Computed properties of P4SiSe8 (F-43m)

P4SiSe8 was modelled from V4SiSe8 (F-43m; itself a constructed crystal) by replacing V by P.

Method
Structure relaxed by r2SCAN in the program VASP. Also run on that structure: the hybrid HSE06 (VASP). Relaxed separately: PBEsol (GPAW).

Computing times, on virtual CPUs of a shared Intel Xeon server
Method | k-points | One run
r2SCAN (VASP) | 5×5×5 | not given
r2SCAN (GPAW) | 5×5×5 | 8.2 min on 4 CPUs
PBEsol (GPAW) | 5×5×5 | 2.3 min on 2 CPUs
MS2 (VASP) | 5×5×5 | not given
MS-B86bl (VASP) | 5×5×5 | not given
HSE06 (VASP) | 6×6×6 | not given
One run is the wall time to compute the 13-atom cell from scratch, at fixed geometry with those k-points, plus any analysis of its bands, orbitals and charges, which differs between methods. HSE06 (VASP) takes its exact exchange from every second k-point along each axis.

A machine-learned potential finds that this structure, once disturbed, distorts and gains at least 29 meV per atom. The formation energy's elemental references include orthorhombic P.

Structure
The crystal is cubic (F-43m). Its primitive cell in POSCAR format:
P4SiSe8
1.0
0 5.3631 5.3631
5.3631 0 5.3631
5.3631 5.3631 0
Si P Se
1 4 8
Direct
0 0 0
0.6123 0.163 0.6123
0.6123 0.6123 0.163
0.6123 0.6123 0.6123
0.163 0.6123 0.6123
0.8772 0.3684 0.8772
0.8772 0.8772 0.3684
0.8772 0.8772 0.8772
0.3684 0.8772 0.8772
0.3844 0.8469 0.3844
0.3844 0.3844 0.8469
0.3844 0.3844 0.3844
0.8469 0.3844 0.3844

Stability
At 0 K, the machine-learned potential SevenNet-0 finds it unstable against strain.

Properties
Property | Method and value
Band gap (eV) | r2SCAN gives 0.40, HSE06 gives 0.73, PBEsol gives 0.17
Formation energy (eV/atom) | r2SCAN gives −0.022, PBEsol gives −0.070
Volume per atom (Å³) | r2SCAN gives 23.73, PBEsol gives 22.71
Harmonic-mean electron mass (m_e) | r2SCAN gives 0.207

In r2SCAN the gap is indirect; the valence edge is mainly Se p. The machine-learned potential SevenNet-0 disagrees on the volume per atom, giving 26.44 Å³.